Relaxed surfaces of Rh3SbGe2 (P6/mmm)

Miller indices refer to the conventional cell with roughly a = 5.4 Å, c = 4.0 Å. A slab's termination, or an adsorbate's site, needn't be the most stable one. Unless it was free, the lattice is the bulk crystal's, which may come from another functional.

A (11-21) slab (20 Ge, 30 Rh and 10 Sb atoms), relaxed in r2SCAN+rVV10 with the first 16 atoms held:
60
Lattice="9.5266 0 0 0 9.5357 0 0 0 25.5726" pbc="T T F"
Rh 1.582 0 11.663
Sb 6.345 0 11.663
Sb 1.582 4.768 11.663
Rh 6.345 4.768 11.663
Ge 3.168 1.589 12.786
Rh 0.786 2.384 12.786
Rh 5.55 2.384 12.786
Ge 7.931 3.179 12.786
Ge 7.931 6.357 12.786
Rh 0.786 7.152 12.786
Rh 5.55 7.152 12.786
Ge 3.168 7.946 12.786
Rh 4.754 0 13.91
Sb 9.517 0 13.91
Sb 4.754 4.768 13.91
Rh 9.517 4.768 13.91
Sb 0.418 0 7.509
Ge 6.51 1.987 8.1
Ge 6.51 7.549 8.1
Ge 1.78 3.18 8.183
Ge 1.78 6.356 8.183
Rh 8.943 2.449 8.419
Rh 8.943 7.087 8.419
Rh 4.086 2.223 8.462
Rh 4.086 7.313 8.462
Sb 2.896 0 9.222
Rh 5.548 0 9.183
Rh 8.211 0 9.434
Rh 3.131 4.768 9.449
Sb 8.581 4.768 9.716
Rh 7.104 2.275 10.538
Ge 4.795 3.237 10.484
Ge 4.795 6.298 10.484
Rh 7.104 7.261 10.538
Ge 0.033 1.644 10.564
Rh 2.405 2.392 10.586
Rh 2.405 7.143 10.586
Ge 0.033 7.891 10.564
Rh 8.694 2.375 14.986
Rh 3.995 2.493 15.035
Ge 1.539 3.124 15.008
Ge 1.539 6.412 15.008
Rh 3.995 7.043 15.035
Rh 8.694 7.16 14.986
Ge 6.304 1.53 15.088
Ge 6.304 8.005 15.088
Sb 2.518 0 15.856
Rh 7.968 0 16.123
Rh 2.888 4.768 16.139
Rh 5.551 4.768 16.389
Sb 8.203 4.768 16.35
Rh 7.013 2.545 17.111
Rh 7.013 6.991 17.111
Rh 2.156 2.319 17.154
Rh 2.156 7.217 17.154
Ge 9.319 1.588 17.39
Ge 9.319 7.948 17.39
Ge 4.589 2.781 17.473
Ge 4.589 6.755 17.473
Sb 1.154 4.768 18.064

A (20-21) slab (12 Ge, 18 Rh and 6 Sb atoms), relaxed in r2SCAN+rVV10 with the first 12 atoms held:
36
Lattice="5.5055 0 0 2.7527 9.1202 0 0 0 25.1785" pbc="T T F"
Ge 2.753 5.802 11.234
Rh 2.753 3.314 11.573
Sb 5.505 3.314 11.573
Rh 4.129 7.874 11.573
Rh 6.882 7.874 11.573
Ge 2.753 0.826 11.912
Ge 2.753 9.115 13.267
Rh 1.376 2.068 13.605
Rh 4.129 2.068 13.605
Rh 2.753 6.628 13.605
Sb 5.505 6.628 13.605
Ge 2.753 4.14 13.944
Ge 5.505 8.489 7.09
Rh 5.505 6.038 7.617
Rh 1.325 1.273 7.732
Rh 4.18 1.273 7.732
Ge 5.505 3.393 7.675
Sb 2.753 6.165 7.744
Ge 2.753 2.461 9.207
Sb 2.753 8.679 9.232
Rh 1.379 4.531 9.492
Rh 4.127 4.531 9.492
Rh 5.505 9.025 9.553
Ge 5.505 6.558 9.961
Ge 5.505 3.383 15.217
Rh 5.505 0.917 15.625
Rh 4.127 5.41 15.686
Rh 6.884 5.41 15.686
Sb 2.753 1.262 15.946
Ge 2.753 7.481 15.971
Sb 2.753 3.777 17.434
Rh 4.18 8.668 17.446
Rh 6.831 8.668 17.446
Ge 5.505 6.548 17.503
Rh 5.505 3.904 17.561
Ge 5.505 1.452 18.089

A (0001) slab (8 Ge, 12 Rh and 4 Sb atoms), relaxed in r2SCAN+rVV10 with the first 10 atoms held:
24
Lattice="5.5055 0 0 -2.7527 4.7679 0 0 0 29.8894" pbc="T T F"
Sb 0 0 13.001
Rh 2.753 0 13.001
Rh -1.376 2.384 13.001
Rh 1.376 2.384 13.001
Ge 2.753 1.589 14.945
Ge 0 3.179 14.945
Sb 0 0 16.888
Rh 2.753 0 16.888
Rh -1.376 2.384 16.888
Rh 1.376 2.384 16.888
Ge 2.753 1.589 7.381
Rh -1.363 2.392 9.201
Rh 1.363 2.392 9.201
Rh 0 4.752 9.201
Sb 0 0 9.668
Ge 2.753 1.589 11.044
Ge 0 3.179 11.112
Ge 2.753 1.589 18.778
Ge 0 3.179 18.846
Sb 0 0 20.222
Rh 2.753 0.015 20.688
Rh 1.39 2.376 20.688
Rh 4.116 2.376 20.688
Ge 0 3.179 22.508

A (10-11) slab (10 Ge, 15 Rh and 5 Sb atoms), relaxed in r2SCAN+rVV10 with the first 12 atoms held:
30
Lattice="5.5055 0 0 2.7527 6.1517 0 0 0 28.9021" pbc="T T F"
Rh 1.376 0.609 11.689
Rh 4.129 0.609 11.689
Ge 2.753 2.453 12.694
Rh 2.753 4.913 13.196
Sb 5.505 4.913 13.196
Ge 5.505 1.221 13.698
Rh 1.376 3.065 14.702
Rh 4.129 3.065 14.702
Ge 2.753 4.909 15.706
Sb 2.753 1.218 16.209
Rh 5.505 1.218 16.209
Ge 5.505 3.678 16.711
Rh 2.753 0.19 7.411
Sb 5.505 0.142 7.496
Ge 2.753 2.551 7.603
Rh 4.133 4.291 8.726
Rh 6.878 4.291 8.726
Sb 5.505 2.14 9.688
Ge 5.505 6.071 9.76
Rh 2.753 2.411 10.172
Ge 2.753 4.854 10.681
Rh 4.131 5.476 17.693
Rh 6.88 5.476 17.693
Sb 2.753 3.223 18.672
Ge 5.505 1.029 18.78
Rh 5.505 3.648 19.204
Ge 5.505 5.907 19.955
Rh 1.462 1.787 20.472
Rh 4.044 1.787 20.472
Ge 5.505 3.224 21.713
